Relaxed structures from a DFT study of rock-salt MgO with 4 Be for Mg in 16 formula units; one quasi-random cell, (001) film at -2% biaxial strain

They can include metastable forms, forms that only their symmetry keeps from distorting, and reference structures, such as a clean host or a free molecule. Many lattices were held, and may come from another functional. Learned potentials proposed many of the starting structures, and made any amorphous part.

A crystal, started in the rock salt structure (4 Be, 12 Mg and 16 O atoms), loosely relaxed in PBEsol while clamped as a (001) film:
32
Lattice="4.0753 4.084 4.1557 4.1956 4.176 -4.3497 -3.9734 4.0741 -4.2585" pbc="T T T"
Be 0.648 6.714 -6.923
O 2.211 10.154 -6.476
O 0.282 8.108 -6.356
Mg 4.219 8.203 -4.39
Mg -1.859 6.147 -4.343
Mg 2.104 6.134 -4.272
Mg 0.2 8.129 -4.28
O 4.286 10.304 -4.259
O -2.086 4.112 -4.078
O 0.095 6.137 -4.124
O 2.225 8.223 -4.062
Be 2.625 8.646 -2.581
Be -1.81 4.376 -2.45
O 6.144 10.271 -2.325
Mg 2.201 4.001 -2.239
O 2.124 5.978 -2.158
Mg 4.123 6.065 -2.23
O 4.072 8.118 -2.237
Mg 6.144 8.24 -2.209
O 2.126 10.124 -2.239
O -0.199 4.069 -2.115
Mg 0.137 6.164 -2.108
Be 0.447 8.466 -0.498
Mg 2.119 6.103 -0.16
Mg 4.111 8.214 -0.175
O 4.115 6.123 -0.074
Mg 6.191 6.194 -0.135
O 6.105 8.174 -0.135
O 0.011 1.883 -0.036
O 2.047 4.043 -0.03
Mg 4.009 6.128 1.986
O 4.01 4.1 2.251

A crystal, started in the rock salt structure (4 Be, 12 Mg and 16 O atoms), loosely relaxed in PBEsol while clamped as a (001) film:
32
Lattice="4.1696 4.1623 4.1676 4.1014 4.0977 -4.3616 -4.0676 3.9958 -4.2704" pbc="T T T"
Be 0.484 6.633 -7.001
O 2.072 9.989 -6.499
O 0.082 7.991 -6.423
Be 2.301 8.377 -6.126
O 2.126 8.133 -4.543
Mg -0.059 4.038 -4.279
Mg -1.99 6.046 -4.277
Mg 2.011 6.044 -4.329
Mg 0.073 8.047 -4.338
Mg 4.122 8.15 -4.342
O 4.21 10.307 -4.332
O -0.01 6.053 -4.176
O 6.09 10.287 -2.42
Mg 2.117 3.961 -2.258
Mg 4.08 6 -2.279
O 4.017 8.073 -2.305
O 2.071 10.087 -2.307
O 2.07 5.945 -2.246
Mg 0.079 6.126 -2.167
Mg 6.071 8.224 -2.243
O -0.185 4.026 -2.121
Be 2.565 8.612 -2.024
Be 0.43 8.412 -0.645
O 2.057 8.204 -0.507
Mg 2.118 6.119 -0.237
O 6.084 8.176 -0.182
O 0.007 1.825 -0.078
O 4.107 6.123 -0.106
Mg 6.196 6.202 -0.087
O 2.023 4.04 -0.046
Mg 4.049 6.17 1.952
O 4.002 4.147 2.131

A crystal, started in the rock salt structure (4 Be, 12 Mg and 16 O atoms), relaxed in PBEsol while clamped as a (001) film:
32
Lattice="4.0946 4.0822 4.162 4.1764 4.1779 -4.356 -3.9927 4.0759 -4.2648" pbc="T T T"
O 0.326 8.238 -6.667
Be 1.852 7.821 -6.262
O 2.186 8.221 -4.754
O 0.132 6.113 -4.524
Mg 2.255 10.221 -4.501
Mg 2.271 6.208 -4.379
Mg 0.204 8.209 -4.397
O 2.398 4.161 -4.295
Mg -1.971 6.088 -4.256
Be 4.086 11.923 -4.052
O 0.301 8.187 -2.38
O 0.242 4.135 -2.261
O 2.167 6.328 -2.274
Mg 4.263 6.289 -2.338
O 4.319 8.373 -2.288
O 2.358 10.248 -2.314
O -1.868 2.145 -2.171
Mg 2.22 4.146 -2.183
Mg 0.068 6.107 -2.25
Mg 0.182 2.094 -2.13
Be 3.8 9.79 -1.924
Be 1.751 7.865 -1.835
O 2.143 8.168 -0.349
O 0.116 6.228 -0.172
O 4.23 6.18 -0.189
Mg 0.076 4.16 -0.1
O 2.179 4.164 -0.119
Mg 4.203 8.162 -0.113
O 0.073 2.166 -0.049
Mg 2.153 6.187 -0.035
O 2.098 2.175 2.023
Mg 2.187 4.176 2.045

A crystal, started in the rock salt structure (4 Be, 12 Mg and 16 O atoms), relaxed in r2SCAN+rVV10 while clamped as a (001) film:
32
Lattice="4.0747 4.0616 4.1377 4.1638 4.1609 -4.3388 -3.9701 4.0564 -4.2431" pbc="T T T"
O 0.33 8.205 -6.637
Be 1.844 7.778 -6.226
O 2.183 8.182 -4.731
O 0.139 6.087 -4.499
Mg 2.251 10.17 -4.491
Mg 2.271 6.18 -4.362
Mg 0.209 8.173 -4.378
O 2.382 4.142 -4.276
Mg -1.956 6.061 -4.237
Be 4.049 11.851 -4.022
O 0.305 8.149 -2.372
O 2.162 6.292 -2.267
Mg 4.25 6.264 -2.335
O 4.311 8.337 -2.288
O 2.356 10.211 -2.312
O -1.852 2.136 -2.162
O 0.247 4.117 -2.25
Mg 2.21 4.135 -2.169
Mg 0.07 6.078 -2.249
Mg 0.187 2.087 -2.123
Be 3.774 9.728 -1.913
Be 1.738 7.817 -1.822
O 2.163 8.133 -0.365
O 4.217 6.15 -0.194
O 0.12 6.202 -0.18
O 0.076 2.158 -0.052
Mg 0.08 4.142 -0.105
O 2.173 4.148 -0.119
Mg 4.201 8.123 -0.117
Mg 2.152 6.162 -0.039
O 2.089 2.167 2.01
Mg 2.179 4.158 2.027
